Relaxed point defects in InAlN2 (Pmc21)

Each is one defect in a periodic cell, named by the atoms that it adds and removes. Nearby atoms may have rearranged, and its site needn't be the most stable one. Unless it was free, the lattice is the bulk crystal's, which may come from another functional.

One interstitial Mg atom (Al16In16MgN32, charge +2), loosely relaxed in r2SCAN:
65
Lattice="-6.5878 5.771 5.3722 -6.5878 5.771 -5.3722 -6.5878 -5.771 5.3722" pbc="T T T"
In -6.607 4.739 -2.732
N -9.865 6.85 -2.191
N -8.235 3.647 -1.907
N -4.946 3.726 -1.903
In -9.863 0.914 -0.117
Al -11.574 3.842 -0.056
Al -8.154 3.842 -0.056
In -6.566 1.026 -0.025
Al -4.93 3.843 -0.026
In -9.864 6.77 0.005
Al -11.509 9.576 -0.021
In -3.277 1.108 0.107
In -13.134 6.781 0.052
N -13.165 4.687 0.503
N -6.563 4.688 0.503
N -13.168 10.454 0.455
N -9.864 4.634 0.599
N -11.478 2.113 0.829
N -8.249 2.113 0.828
N -4.964 2.153 0.815
N -11.496 7.888 0.806
Mg -9.863 2.941 1.762
In -6.536 -1.031 2.64
In -3.276 -1.022 2.639
Al -14.811 7.726 2.645
In -9.864 -0.995 2.67
Al -14.825 1.967 2.692
Al -4.904 1.968 2.691
In -13.159 4.753 2.679
In -6.572 4.754 2.678
Al -11.533 7.807 2.683
Al -11.69 1.848 2.762
Al -8.038 1.848 2.761
In -9.864 5.08 2.955
N -9.866 1.157 3.131
N -16.453 6.847 3.124
N -13.252 1.043 3.236
N -6.476 1.044 3.236
N -13.153 6.878 3.17
N -9.864 7.076 3.286
N -11.443 3.638 3.398
N -8.285 3.636 3.398
N -4.906 -2.123 3.465
N -8.194 -2.045 3.469
N -14.802 3.665 3.477
N -4.929 3.665 3.477
In -6.575 -4.746 5.348
Al -8.211 -1.928 5.346
Al -11.51 3.81 5.319
Al -8.218 3.808 5.319
In -13.182 1.01 5.424
In -9.866 1.023 5.356
Al -14.808 3.806 5.351
N -9.864 -1.084 5.835
N -13.149 4.684 5.827
N -9.864 4.713 5.791
N -16.452 4.656 5.865
N -11.512 2.126 6.136
N -8.218 2.125 6.136
N -8.176 -3.618 6.188
N -14.821 2.117 6.177
In -9.865 -1.043 8.01
Al -11.506 1.956 8.016
Al -14.784 2.036 8.054
N -13.163 1.109 8.543
